Relaxed point defects in BeCdSn2As4 (I-42m)

Each is one defect in a periodic cell, named by the atoms that it adds and removes. Nearby atoms may have rearranged, and its site needn't be the most stable one. Unless it was free, the lattice is the bulk crystal's, which may come from another functional.

One As vacancy (As23Be6Cd6Sn12, charge -3), relaxed in r2SCAN:
47
Lattice="2.9504 -8.8511 -5.7468 2.9504 8.8511 -5.7468 8.8511 -2.9504 5.7468" pbc="T T T"
Sn 5.941 -2.996 -8.513
As 7.6 -1.607 -7.063
As 4.325 1.701 -7.052
As 4.33 -4.362 -6.892
Cd 5.935 0.007 -5.809
Be 2.992 2.966 -5.765
Be 8.811 -2.966 -5.741
Be 2.966 -2.944 -5.735
Cd 5.645 -6.179 -5.324
As 7.49 -4.303 -4.461
As 10.196 -1.628 -4.463
As 7.58 1.627 -4.474
As 13.516 -4.185 -4.358
As 4.317 -1.597 -4.439
As 4.298 4.292 -4.439
Sn 5.604 -8.521 -3.169
Sn 3.238 -6.214 -3.208
Sn 2.987 0.025 -2.85
Sn 8.88 0.016 -2.886
Sn 8.821 -5.903 -2.817
Sn 5.902 -2.977 -2.83
Sn 11.82 -2.875 -2.822
Sn 5.899 2.906 -2.849
As 4.529 -4.652 -1.355
As 10.393 -10.459 -1.315
As 7.173 -7.275 -1.312
As 10.526 -4.567 -1.281
As 1.35 -1.368 -1.314
As 7.254 -1.298 -1.279
As 10.49 1.361 -1.273
As 7.224 4.57 -1.261
As 4.508 1.383 -1.163
Be 11.54 5.663 -0.329
Be 5.932 -5.876 -0.055
Cd 8.862 -8.754 0.041
Cd 3.042 -2.967 0.023
Cd 8.886 -2.941 0.022
Be 5.911 0.006 0.001
Cd 8.905 3.022 0.068
As 10.561 -7.224 1.314
As 7.206 -4.554 1.273
As 10.522 -1.298 1.292
As 4.538 -1.222 1.291
As 7.249 1.354 1.327
Sn 8.868 -5.922 2.796
Sn 5.811 -2.915 2.816
Sn 8.874 0.013 2.908

One As vacancy (As23Be6Cd6Sn12, charge +1), relaxed in r2SCAN:
47
Lattice="2.9504 -8.8511 -5.7468 2.9504 8.8511 -5.7468 8.8511 -2.9504 5.7468" pbc="T T T"
Sn 5.949 -2.94 -8.579
As 7.572 -1.54 -7.065
As 4.354 1.676 -7.074
As 4.249 -4.289 -7.023
Cd 6.034 -5.774 -5.862
Be 2.985 2.971 -5.757
Be 2.948 -2.971 -5.708
Be 8.856 -2.929 -5.744
Cd 5.89 -0.009 -5.74
Cd 11.769 -0.014 -5.693
Cd 5.9 5.885 -5.692
As 7.54 -4.243 -4.398
As 13.464 -4.245 -4.408
As 4.29 -1.643 -4.444
As 10.161 -1.632 -4.424
As 7.525 1.621 -4.443
As 4.282 4.264 -4.43
Sn 5.743 -8.62 -2.969
Sn 3.17 -6.052 -2.96
Sn 2.943 -0.007 -2.905
Sn 11.815 2.879 -2.897
Sn 8.789 5.922 -2.888
Sn 8.867 -5.9 -2.817
Sn 5.89 -2.945 -2.812
Sn 11.819 -2.918 -2.832
Sn 8.831 0.004 -2.839
Sn 5.909 2.936 -2.847
As 10.429 -10.437 -1.328
As 7.206 -7.216 -1.261
As 4.574 -4.596 -1.257
As 10.506 -4.573 -1.255
As 1.356 -1.39 -1.33
As 4.556 1.279 -1.262
As 10.484 1.322 -1.266
As 7.219 4.586 -1.259
As 7.223 -1.323 -1.236
Be 11.524 5.615 -0.348
Be 5.921 -5.871 0.044
Cd 8.86 -2.959 0.014
Be 5.89 -0.01 0.034
Cd 8.875 2.977 0.025
As 10.507 -1.324 1.249
As 10.544 -7.313 1.262
As 7.236 -4.564 1.307
As 4.501 -1.258 1.284
As 7.223 1.349 1.292
Sn 8.868 -0.013 2.828

One As vacancy (As23Be6Cd6Sn12, charge -1), relaxed in r2SCAN:
47
Lattice="2.9504 -8.8511 -5.7468 2.9504 8.8511 -5.7468 8.8511 -2.9504 5.7468" pbc="T T T"
Sn 5.971 -2.947 -8.518
As 7.62 -1.502 -7.102
As 4.333 1.701 -7.055
As 4.261 -4.314 -6.953
Be 8.83 -2.905 -5.775
Cd 5.903 0.003 -5.783
Be 2.972 2.955 -5.76
Cd 5.979 -5.877 -5.725
Cd 5.983 5.879 -5.684
As 4.308 -1.626 -4.452
As 10.193 -1.608 -4.457
As 7.533 -4.243 -4.391
As 13.478 -4.243 -4.361
As 7.52 1.625 -4.444
As 4.277 4.28 -4.423
Sn 5.756 -8.62 -3.219
Sn 3.099 -6.122 -3.172
Sn 2.952 -0.012 -2.885
Sn 8.858 0.002 -2.861
Sn 8.833 5.892 -2.878
Sn 8.833 -5.908 -2.79
Sn 5.85 -2.985 -2.789
Sn 11.812 -2.883 -2.816
Sn 5.903 2.94 -2.839
As 10.431 -10.447 -1.267
As 7.157 -7.262 -1.315
As 4.484 -4.656 -1.32
As 10.508 -4.559 -1.272
As 1.361 -1.38 -1.289
As 7.25 -1.334 -1.27
As 10.476 1.345 -1.256
As 4.567 1.273 -1.235
As 7.22 4.582 -1.241
Be 11.567 5.65 -0.281
Cd 8.832 -8.75 0.037
Be 5.887 -5.886 -0.034
Be 11.781 -5.885 0.032
Cd 8.849 -2.977 0.034
Be 5.941 -0.046 0.025
Cd 8.88 2.987 0.058
As 10.496 -7.195 1.312
As 7.202 -4.597 1.296
As 4.626 -1.321 1.316
As 10.488 -1.32 1.286
As 7.228 1.35 1.32
Sn 8.851 -5.925 2.844
Sn 8.857 -0.012 2.878

One Be vacancy (As24Be5Cd6Sn12, charge -2), relaxed in r2SCAN:
47
Lattice="2.9504 -8.8511 -5.7468 2.9504 8.8511 -5.7468 8.8511 -2.9504 5.7468" pbc="T T T"
Sn 5.842 -2.947 -8.63
As 7.537 -1.635 -7.059
As 4.271 1.635 -7.052
As 4.274 -4.314 -7.008
Be 8.85 -2.953 -5.761
Cd 5.915 0.007 -5.784
Cd 5.843 -5.972 -5.643
As 4.152 -7.657 -4.52
As 7.522 -4.291 -4.463
As 13.559 -4.159 -4.49
As 4.29 -1.63 -4.481
As 10.191 -1.637 -4.458
As 7.529 1.627 -4.46
As 4.272 4.294 -4.467
Sn 5.876 -8.808 -2.92
Sn 3.01 -5.93 -2.909
Sn 8.856 -5.904 -2.857
Sn 5.906 -2.952 -2.875
Sn 11.83 -3.009 -2.894
Sn 2.933 -0.049 -2.851
Sn 8.885 0.01 -2.873
Sn 5.894 2.968 -2.873
As 7.226 -7.233 -1.265
As 4.568 -4.554 -1.263
As 10.469 -4.573 -1.254
As 7.235 -1.311 -1.286
As 4.561 1.34 -1.289
As 10.486 1.354 -1.271
As 7.246 4.578 -1.277
As 10.575 -10.592 -1.247
As 1.207 -1.199 -1.247
Cd 8.905 -8.92 -0.096
Cd 2.875 -2.877 -0.095
Be 5.907 -5.886 0.001
Be 11.8 -5.93 -0.004
Cd 8.846 -2.941 0.043
Be 5.893 0.018 -0.018
Be 11.8 -0.004 -0.008
Cd 8.928 3.03 0.092
As 10.474 -7.263 1.273
As 7.221 -4.579 1.318
As 4.558 -1.319 1.256
As 10.485 -1.316 1.31
As 7.237 1.35 1.27
Sn 8.918 -5.885 2.891
Sn 5.912 -2.888 2.887
Sn 8.797 -0.027 2.903

One Be vacancy (As24Be5Cd6Sn12, charge -1, atomic moments summing to 0.6 μB), relaxed in r2SCAN:
47
Lattice="2.9504 -8.8511 -5.7468 2.9504 8.8511 -5.7468 8.8511 -2.9504 5.7468" pbc="T T T"
Sn 5.839 -2.945 -8.622
As 7.534 -1.644 -7.051
As 4.28 -4.317 -6.997
As 4.275 1.631 -7.05
Be 8.848 -2.957 -5.751
Cd 5.908 -0.002 -5.779
Be 8.844 2.953 -5.746
Cd 5.851 -5.972 -5.632
As 4.163 -7.65 -4.509
As 7.525 -4.293 -4.462
As 13.554 -4.159 -4.48
As 10.193 -1.654 -4.455
As 4.282 -1.634 -4.476
As 7.523 1.62 -4.468
As 4.26 4.301 -4.469
Sn 5.868 -8.809 -2.898
Sn 3.01 -5.937 -2.895
Sn 8.855 -5.903 -2.851
Sn 11.831 -3.011 -2.882
Sn 5.911 -2.947 -2.876
Sn 2.938 -0.013 -2.874
Sn 8.887 0.018 -2.88
Sn 5.902 2.97 -2.88
As 10.62 -10.637 -1.285
As 7.243 -7.251 -1.259
As 10.47 -4.578 -1.253
As 4.558 -4.537 -1.268
As 7.239 -1.302 -1.297
As 1.157 -1.154 -1.281
As 4.562 1.352 -1.292
As 10.477 1.362 -1.274
As 7.243 4.571 -1.273
Cd 8.916 -8.934 -0.023
Be 11.798 -5.929 -0.002
Cd 2.871 -2.867 -0.031
Cd 8.847 -2.935 0.018
Be 5.899 0.022 -0.018
Be 11.809 0.006 -0.022
Cd 8.926 3.027 0.113
As 10.494 -7.26 1.282
As 7.216 -4.579 1.278
As 4.56 -1.295 1.262
As 10.49 -1.31 1.275
As 7.232 1.345 1.278
Sn 8.872 -5.891 2.861
Sn 5.901 -2.934 2.864
Sn 8.837 -0.021 2.88

One Cd vacancy (As24Be6Cd5Sn12, charge -2), relaxed in r2SCAN:
47
Lattice="2.9504 -8.8511 -5.7468 2.9504 8.8511 -5.7468 8.8511 -2.9504 5.7468" pbc="T T T"
Sn 5.966 -2.901 -8.541
Sn 8.801 -0.053 -8.543
Sn 5.862 2.901 -8.536
As 4.277 -4.263 -7.021
As 7.367 -1.453 -6.83
As 4.442 1.474 -6.836
Be 8.806 -2.91 -5.806
Cd 5.907 -5.911 -5.743
Be 3.003 -2.907 -5.703
Cd 11.806 0.017 -5.718
Be 8.793 2.903 -5.727
Cd 5.898 5.891 -5.743
As 4.448 -1.462 -4.657
As 7.351 1.452 -4.673
As 7.538 -4.27 -4.467
As 4.244 4.284 -4.452
As 4.283 -7.525 -4.429
As 13.445 -4.272 -4.43
As 10.191 -1.65 -4.446
Sn 5.847 -2.91 -2.959
Sn 3.012 -0.048 -2.961
Sn 8.796 0.041 -2.971
Sn 5.942 2.895 -2.979
Sn 8.855 -5.894 -2.866
Sn 11.806 2.945 -2.872
Sn 8.846 5.899 -2.872
Sn 11.863 -2.895 -2.799
As 10.482 -10.468 -1.28
As 7.22 -7.219 -1.277
As 4.594 -4.56 -1.303
As 10.497 -4.58 -1.272
As 1.347 -1.308 -1.309
As 7.213 -1.325 -1.323
As 4.573 1.333 -1.323
As 10.458 1.308 -1.311
As 7.196 4.565 -1.312
Be 11.834 -0.038 -0.066
Cd 8.832 -2.951 -0.022
Be 0.015 0.002 0.002
Be 5.888 -0.001 -0.035
Cd 8.867 2.976 0.001
As 10.518 -7.223 1.314
As 7.202 -4.599 1.28
As 4.562 -1.312 1.302
As 10.478 -1.33 1.267
As 7.224 1.323 1.276
Sn 8.869 0.005 2.865

One Sn vacancy (As24Be6Cd6Sn11, charge -4), loosely relaxed in r2SCAN:
47
Lattice="2.9504 -8.8511 -5.7468 2.9504 8.8511 -5.7468 8.8511 -2.9504 5.7468" pbc="T T T"
Sn 5.902 -2.953 -8.604
As 4.363 1.818 -7.188
As 4.266 -4.262 -6.99
As 7.517 -1.588 -7.026
Cd 5.777 0.1 -5.85
Be 3.049 -8.84 -5.714
Be 8.833 -2.931 -5.749
Cd 5.776 -6.001 -5.598
As 7.501 -4.272 -4.462
As 4.31 -1.628 -4.461
As 10.212 -1.605 -4.479
As 7.527 1.621 -4.5
As 4.267 4.284 -4.492
As 13.425 -4.254 -4.438
As 4.077 -7.448 -4.265
Sn 5.822 -8.803 -2.984
Sn 8.823 -5.895 -2.857
Sn 2.968 -0.028 -2.86
Sn 8.87 0.015 -2.893
Sn 5.895 2.945 -2.904
Sn 5.828 -3.048 -2.783
Sn 11.862 -2.846 -2.785
As 4.467 -4.799 -1.498
As 7.211 -7.268 -1.292
As 10.476 -4.557 -1.308
As 1.346 -1.361 -1.274
As 7.232 -1.315 -1.311
As 4.562 1.36 -1.259
As 10.503 1.352 -1.312
As 7.217 4.586 -1.291
As 10.47 -10.488 -1.228
Be 5.864 -5.843 -0.078
Cd 3.083 -3.075 -0.141
Be 11.814 -0.065 -0.055
Be 11.71 -5.907 0.04
Cd 8.835 -2.956 0.006
Be 5.901 -0.012 -0.011
Cd 8.877 2.96 0.001
Cd 8.958 -8.704 0.104
As 7.21 -4.594 1.289
As 4.565 -1.357 1.266
As 10.48 -1.329 1.302
As 7.228 1.323 1.302
As 10.675 -7.308 1.453
Sn 8.962 -5.942 2.762
Sn 5.927 -2.938 2.865
Sn 8.851 -0.014 2.914

One Sn vacancy (As24Be6Cd6Sn11, charge -3, atomic moments summing to 0.6 μB), loosely relaxed in r2SCAN:
47
Lattice="2.9504 -8.8511 -5.7468 2.9504 8.8511 -5.7468 8.8511 -2.9504 5.7468" pbc="T T T"
Sn 5.914 -2.947 -8.618
As 4.363 1.847 -7.224
As 4.298 -4.272 -7.001
As 7.51 -1.584 -7.024
Cd 5.789 0.125 -5.868
Be 8.826 -2.937 -5.75
Be 2.972 2.881 -5.791
Be 2.943 -2.949 -5.707
Cd 5.8 -6 -5.603
As 7.508 -4.275 -4.459
As 4.327 -1.596 -4.46
As 10.187 -1.636 -4.451
As 7.522 1.634 -4.498
As 4.274 4.281 -4.492
As 13.423 -4.255 -4.44
As 4.087 -7.448 -4.296
Sn 5.815 -8.804 -2.971
Sn 8.837 -5.894 -2.854
Sn 8.855 0.015 -2.891
Sn 5.89 2.948 -2.893
Sn 5.854 -3.025 -2.793
Sn 11.874 -2.862 -2.775
Sn 2.967 -0.02 -2.849
As 4.471 -4.796 -1.554
As 7.201 -7.244 -1.287
As 10.483 -4.576 -1.273
As 1.366 -1.367 -1.251
As 7.239 -1.315 -1.295
As 10.485 1.34 -1.294
As 4.571 1.351 -1.255
As 7.214 4.585 -1.285
As 10.485 -10.5 -1.244
Be 5.858 -5.838 -0.058
Cd 3.103 -3.097 -0.126
Cd 8.853 -2.95 0.013
Be 0.093 0.002 0.033
Be 5.898 -0.017 0.001
Cd 8.863 2.962 0.013
Cd 8.891 -8.801 0.069
As 10.557 -7.265 1.342
As 7.215 -4.582 1.278
As 4.559 -1.36 1.275
As 10.486 -1.328 1.309
As 7.226 1.321 1.305
Sn 8.918 -5.925 2.827
Sn 5.917 -2.941 2.874
Sn 8.856 -0.008 2.91

One interstitial As atom (As25Be6Cd6Sn12, charge +1), loosely relaxed in r2SCAN:
49
Lattice="2.9504 -8.8511 -5.7468 2.9504 8.8511 -5.7468 8.8511 -2.9504 5.7468" pbc="T T T"
Sn 8.878 -0.024 -8.597
Sn 5.936 2.912 -8.619
Sn 6.094 -3.016 -8.494
As 4.337 1.503 -7.076
As 4.291 -4.25 -7.015
As 7.587 -1.566 -6.923
Be 2.978 -2.94 -5.755
Be 3.069 2.824 -5.756
Cd 5.891 -5.885 -5.707
Be 8.838 -2.898 -5.663
Cd 5.942 0.009 -5.683
Cd 11.828 -0.031 -5.739
Be 8.817 2.939 -5.715
Cd 5.866 5.811 -5.736
As 13.724 -4.302 -4.458
As 4.294 -1.622 -4.46
As 4.302 -7.569 -4.45
As 7.525 -4.271 -4.413
As 10.203 -1.607 -4.398
As 7.564 1.625 -4.393
As 4.324 4.174 -4.429
Sn 11.821 -3.05 -2.932
Sn 5.887 -2.946 -2.852
Sn 3 0.032 -2.902
Sn 5.929 2.903 -2.86
Sn 8.854 0.008 -2.809
Sn 8.728 -5.888 -2.722
As 10.808 1.25 -1.432
As 7.095 4.761 -1.401
As 10.53 -10.46 -1.293
As 4.579 -4.598 -1.273
As 10.485 -4.592 -1.269
As 1.422 -1.322 -1.318
As 4.558 1.34 -1.253
As 7.166 -7.264 -1.169
As 7.197 -1.314 -1.237
Be 0.1 0.017 -0.124
Cd 8.868 -2.93 -0.026
Be 5.756 -0.093 -0.012
Cd 7.867 2.959 0.108
As 10.221 2.248 0.68
As 10.551 -7.265 1.241
As 7.245 -4.579 1.253
As 4.512 -1.425 1.293
As 10.487 -1.324 1.26
As 6.854 1.123 1.542
Sn 8.992 -5.811 2.753
Sn 8.889 0.053 2.846
Sn 5.984 -2.938 2.857

One interstitial As atom (As25Be6Cd6Sn12, charge +3), loosely relaxed in r2SCAN:
49
Lattice="2.9504 -8.8511 -5.7468 2.9504 8.8511 -5.7468 8.8511 -2.9504 5.7468" pbc="T T T"
Be 5.9 -0.053 -11.421
Sn 8.633 -0.028 -8.708
Sn 5.919 -2.965 -8.618
Sn 5.92 2.953 -8.596
As 4.323 -4.272 -7.003
As 7.5 -1.625 -7.018
As 4.312 1.634 -7.022
Cd 5.813 5.792 -5.887
Cd 5.955 -5.918 -5.773
Be 2.967 -2.963 -5.775
Be 8.868 -2.924 -5.801
Be 2.997 2.941 -5.769
Cd 5.876 -0.012 -5.725
Be 8.817 2.936 -5.663
Cd 11.812 0.02 -5.487
As 4.221 -7.458 -4.543
As 7.515 -4.221 -4.539
As 4.285 -1.669 -4.466
As 10.165 -1.657 -4.452
As 7.531 1.576 -4.462
As 4.275 4.255 -4.455
As 13.422 -4.279 -4.422
Sn 8.921 -5.681 -2.939
Sn 5.927 -2.945 -2.89
Sn 11.83 -2.921 -2.855
Sn 2.99 -0.05 -2.885
Sn 8.857 -0.017 -2.872
Sn 5.894 2.896 -2.903
Sn 11.824 2.915 -2.851
Sn 8.835 5.659 -2.93
As 8.846 -8.858 -2.752
As 7.248 -7.235 -1.466
As 10.462 -10.48 -1.423
As 4.662 -4.607 -1.288
As 10.527 -4.535 -1.251
As 7.256 -1.353 -1.293
As 1.294 -1.281 -1.288
As 4.575 1.299 -1.306
As 10.499 1.272 -1.283
As 7.178 4.507 -1.267
Be 5.919 -0.025 -0.115
Cd 8.979 3.018 -0.123
Cd 8.866 -2.94 -0.001
As 7.308 -4.662 1.227
As 10.579 -1.393 1.227
As 10.535 -7.194 1.318
As 4.561 -1.38 1.251
As 7.276 1.309 1.276
Sn 9.099 -0.021 2.828

One interstitial As atom (As25Be6Cd6Sn12, charge -1), loosely relaxed in r2SCAN:
49
Lattice="2.9504 -8.8511 -5.7468 2.9504 8.8511 -5.7468 8.8511 -2.9504 5.7468" pbc="T T T"
Sn 5.661 3.046 -8.559
Sn 5.718 -3.08 -8.532
Sn 9.045 -0.175 -8.521
As 7.495 -1.703 -7.082
As 4.18 1.565 -6.975
As 4.122 -4.646 -6.791
Cd 6.325 -5.846 -5.897
Be 8.904 -2.886 -5.805
Cd 5.927 -0.038 -5.799
Cd 5.753 5.939 -5.78
As 3.326 -6.852 -5.101
As 13.465 -4.253 -4.455
As 4.268 -1.663 -4.518
As 10.222 -1.588 -4.497
As 7.543 1.609 -4.542
As 4.195 4.28 -4.482
As 7.664 -4.142 -4.438
As 5.284 -6.855 -3.667
Sn 8.671 5.829 -3.085
Sn 2.897 -0.029 -2.958
Sn 5.89 2.936 -3.002
Sn 8.82 -5.94 -2.882
Sn 5.858 -2.984 -2.895
Sn 11.785 -2.985 -2.919
Sn 8.845 -0.003 -2.911
Sn 11.634 3.085 -2.85
As 10.191 -10.557 -1.473
As 4.652 1.225 -1.453
As 7.172 4.551 -1.361
As 10.519 -4.654 -1.337
As 4.48 -4.533 -1.252
As 7.243 -1.372 -1.33
As 1.23 -1.229 -1.297
As 10.413 1.353 -1.284
As 7.332 -7.264 -1.183
Be 5.874 -5.92 -0.098
Cd 8.884 -3.023 -0.078
Be 5.936 -0.033 -0.074
Be 11.752 -5.979 0.032
Be 11.745 0.009 -0.03
Cd 8.83 3.023 0.015
Cd 8.974 -8.812 0.115
As 4.529 -1.337 1.138
As 7.148 -4.568 1.18
As 10.423 -1.33 1.23
As 7.198 1.336 1.235
As 10.322 -7.021 1.415
Sn 8.72 -0.1 2.832
Be 8.617 -2.905 5.562

One interstitial As atom (As25Be6Cd6Sn12, charge -3), loosely relaxed in r2SCAN:
49
Lattice="2.9504 -8.8511 -5.7468 2.9504 8.8511 -5.7468 8.8511 -2.9504 5.7468" pbc="T T T"
Sn 5.356 -3.502 -8.928
Sn 8.76 -0.103 -8.548
As 7.294 -1.819 -7.221
As 4.392 1.645 -7.228
As 4.41 -4.132 -6.571
Be 3.115 2.972 -6.011
Be 8.744 -2.886 -5.85
Cd 5.897 -0.088 -5.826
Cd 11.722 0.119 -5.696
Be 2.975 -2.714 -5.62
Cd 6.152 -5.853 -5.508
As 4.341 -7.602 -4.567
As 4.345 4.234 -4.61
As 13.291 -4.366 -4.487
As 10.12 -1.593 -4.496
As 7.539 1.612 -4.545
As 7.637 -4.139 -4.307
As 4.091 -1.282 -4.297
Sn 3.055 -5.883 -3.03
Sn 5.809 -2.8 -3.003
Sn 5.904 2.937 -2.986
Sn 8.897 -5.931 -2.927
Sn 11.757 -2.957 -2.925
Sn 8.82 0.013 -2.88
Sn 2.706 0.376 -2.6
As 7.132 4.695 -1.463
As 4.595 -4.514 -1.37
As 7.179 -7.19 -1.333
As 10.48 -4.614 -1.327
As 7.167 -1.279 -1.298
As 10.469 1.377 -1.329
As 1.237 -1.38 -1.242
As 4.681 1.43 -1.231
As 10.293 -10.554 -1.073
Cd 8.825 -2.935 -0.156
Cd 8.645 3.066 -0.164
Be 5.888 -5.849 -0.07
Cd 3.006 -2.901 -0.024
Be 5.948 0.081 -0.008
Be 11.689 5.773 0.054
As 10.951 -1.7 0.772
As 10.525 -7.147 1.216
As 7.237 -4.518 1.23
As 4.583 -1.229 1.264
As 7.246 1.362 1.261
As 9.543 0.324 1.42
Sn 8.849 -5.891 2.806
Sn 5.915 -2.872 2.809
Sn 9.537 -0.539 3.854

One interstitial As atom (As25Be6Cd6Sn12, charge +2, atomic moments summing to 0.6 μB), relaxed in r2SCAN:
49
Lattice="2.9504 -8.8511 -5.7468 2.9504 8.8511 -5.7468 8.8511 -2.9504 5.7468" pbc="T T T"
Sn 6.095 -3.006 -8.47
As 4.33 1.541 -7.069
As 4.301 -4.262 -6.991
As 7.571 -1.527 -6.922
Cd 5.881 -5.919 -5.698
Be 2.972 -2.956 -5.734
Be 8.814 -2.884 -5.669
Cd 5.908 0.027 -5.671
Cd 11.831 -0.02 -5.73
Be 3.057 2.838 -5.747
Be 8.845 2.931 -5.73
Cd 5.922 5.856 -5.748
As 4.305 -1.644 -4.455
As 4.324 4.223 -4.47
As 4.27 -7.592 -4.445
As 7.53 -4.291 -4.435
As 13.654 -4.324 -4.435
As 10.209 -1.619 -4.411
As 7.57 1.626 -4.415
Sn 5.933 -8.865 -2.862
Sn 2.994 -5.933 -2.864
Sn 5.903 -2.969 -2.858
Sn 11.809 -3.033 -2.886
Sn 3.013 -0.001 -2.892
Sn 5.902 2.906 -2.906
Sn 8.833 -0.017 -2.83
Sn 8.767 -5.882 -2.749
As 7.035 4.829 -1.493
As 10.73 1.251 -1.385
As 10.516 -10.474 -1.269
As 4.598 -4.602 -1.265
As 10.494 -4.6 -1.254
As 1.417 -1.327 -1.3
As 7.219 -1.343 -1.251
As 4.566 1.35 -1.273
As 7.197 -7.266 -1.202
Be 5.819 -0.056 -0.071
Be 0.07 -0.019 -0.112
Cd 8.878 -2.941 -0.008
Cd 7.822 3.054 0.029
As 10.104 2.169 0.779
As 10.535 -7.268 1.274
As 7.258 -4.594 1.258
As 4.58 -1.356 1.282
As 10.515 -1.353 1.272
As 6.956 1.109 1.519
Sn 8.971 -5.824 2.796
Sn 6.01 -2.924 2.83
Sn 8.946 -0.012 2.897

One interstitial Sn atom (As24Be6Cd6Sn13, charge +4), relaxed in r2SCAN:
49
Lattice="2.9504 -8.8511 -5.7468 2.9504 8.8511 -5.7468 8.8511 -2.9504 5.7468" pbc="T T T"
Sn 6.195 -2.959 -8.509
As 4.266 -4.315 -7.072
As 7.63 -1.541 -6.909
As 4.358 1.746 -6.903
Be 8.802 2.966 -5.756
Be 2.93 -2.968 -5.699
Be 8.889 -2.954 -5.708
Cd 5.92 0.028 -5.691
Be 2.953 3.009 -5.692
Cd 5.908 -6.068 -5.645
As 7.443 -4.255 -4.541
As 4.278 -1.623 -4.515
As 10.169 -1.581 -4.466
As 4.341 4.303 -4.483
As 4.162 -7.597 -4.421
As 7.529 1.658 -4.444
As 13.532 -4.185 -4.252
Sn 11.802 -5.911 -3.187
Sn 5.915 -8.86 -2.895
Sn 5.86 -2.939 -2.91
Sn 2.958 -0.057 -2.9
Sn 8.846 0.037 -2.892
Sn 5.891 2.929 -2.886
Sn 8.559 -5.891 -2.836
Sn 2.973 -5.844 -2.845
Sn 11.821 -2.643 -2.787
As 10.454 -4.565 -1.353
As 7.234 -1.328 -1.361
As 4.601 -4.539 -1.283
As 1.346 -1.358 -1.306
As 4.543 1.318 -1.331
As 10.538 1.294 -1.309
As 7.169 4.621 -1.319
As 10.37 -10.574 -1.219
As 7.131 -7.272 -1.204
Cd 8.865 2.972 -0.409
Be 5.868 -0.04 -0.187
Cd 8.855 -8.82 0.003
Cd 3.012 -2.904 -0.013
Cd 8.731 -2.87 0.086
As 10.528 -1.377 1.237
As 10.482 -7.246 1.279
As 7.234 -4.627 1.262
As 4.646 -1.27 1.273
As 7.128 1.232 1.416
Sn 8.885 -5.906 2.844
Sn 5.897 -2.988 2.814
Sn 8.835 -0.303 2.906
Be 8.88 -2.978 5.61

One interstitial Sn atom (As24Be6Cd6Sn13, charge +2), loosely relaxed in r2SCAN:
49
Lattice="2.9504 -8.8511 -5.7468 2.9504 8.8511 -5.7468 8.8511 -2.9504 5.7468" pbc="T T T"
Sn 6.158 -2.833 -8.371
As 4.263 -4.318 -7.021
As 4.291 1.633 -7.036
As 7.67 -1.405 -6.858
Be 2.97 -2.954 -5.763
Cd 5.895 -5.928 -5.725
Be 8.837 -2.903 -5.679
Cd 11.744 0.035 -5.697
Cd 5.855 0.069 -5.662
Be 2.951 8.752 -5.741
As 4.253 -7.57 -4.475
As 7.527 -4.283 -4.47
As 4.3 -1.655 -4.46
As 7.567 1.638 -4.457
As 13.475 -4.343 -4.372
As 10.196 -1.64 -4.412
As 4.322 4.299 -4.444
Sn 5.966 -8.797 -2.913
Sn 2.975 -5.914 -2.884
Sn 8.896 -5.856 -2.874
Sn 5.91 -2.98 -2.871
Sn 8.797 -0.055 -2.893
Sn 5.884 2.881 -2.913
Sn 11.81 -2.966 -2.834
Sn 3 -0.052 -2.844
As 10.499 1.334 -1.426
As 7.024 4.726 -1.446
As 7.266 -7.195 -1.313
As 4.582 -4.597 -1.286
As 1.327 -1.347 -1.3
As 7.213 -1.343 -1.273
As 4.589 1.328 -1.267
As 10.498 -4.567 -1.25
As 10.269 -10.682 -1.111
Cd 8.712 3.178 -0.438
Cd 2.982 -2.941 -0.051
Be 11.815 -0.022 -0.053
Be 5.917 -5.91 -0.047
Cd 8.854 -2.944 -0.024
Be 5.936 0.014 -0.034
As 10.524 -7.259 1.248
As 7.226 -4.578 1.239
As 4.593 -1.291 1.227
As 7.27 1.313 1.323
As 10.454 -1.38 1.362
Sn 10.167 1.613 1.395
Sn 8.913 -5.864 2.77
Sn 5.856 -2.967 2.778
Sn 8.674 -0.268 3.103

One interstitial Sn atom (As24Be6Cd6Sn13, charge +3, atomic moments summing to 0.6 μB), relaxed in r2SCAN:
49
Lattice="2.9504 -8.8511 -5.7468 2.9504 8.8511 -5.7468 8.8511 -2.9504 5.7468" pbc="T T T"
Sn 6.156 -2.958 -8.52
As 4.305 -4.339 -7.016
As 7.617 -1.556 -6.921
As 4.353 1.742 -6.927
Be 8.809 2.963 -5.76
Be 2.939 -2.96 -5.708
Be 8.881 -2.955 -5.705
Cd 5.914 0.026 -5.704
Be 2.953 3.001 -5.703
Cd 5.929 -6.046 -5.649
As 7.464 -4.254 -4.512
As 4.283 -1.625 -4.501
As 10.17 -1.587 -4.46
As 4.327 4.291 -4.47
As 4.2 -7.584 -4.431
As 7.532 1.651 -4.45
As 13.537 -4.18 -4.314
Sn 11.804 -5.902 -3.146
Sn 5.91 -8.865 -2.891
Sn 2.979 -5.854 -2.865
Sn 5.872 -2.942 -2.9
Sn 2.957 -0.048 -2.901
Sn 8.845 0.031 -2.887
Sn 5.893 2.924 -2.886
Sn 8.832 5.867 -2.921
Sn 8.608 -5.897 -2.848
Sn 11.826 -2.684 -2.794
As 4.595 -4.546 -1.288
As 10.428 -4.526 -1.286
As 1.341 -1.353 -1.31
As 7.22 -1.317 -1.34
As 4.55 1.311 -1.323
As 10.533 1.303 -1.315
As 7.167 4.615 -1.318
As 10.388 -10.558 -1.239
As 7.145 -7.263 -1.224
Cd 8.862 2.971 -0.364
Be 5.837 -0.061 -0.147
Cd 8.85 -8.829 -0.002
Cd 2.987 -2.927 -0.016
Cd 8.734 -2.871 0.08
As 10.524 -1.371 1.243
As 10.484 -7.243 1.268
As 7.218 -4.616 1.27
As 4.601 -1.306 1.273
As 7.14 1.245 1.332
Sn 8.88 -5.903 2.837
Sn 8.835 -0.253 2.883
Be 8.894 -2.954 5.62
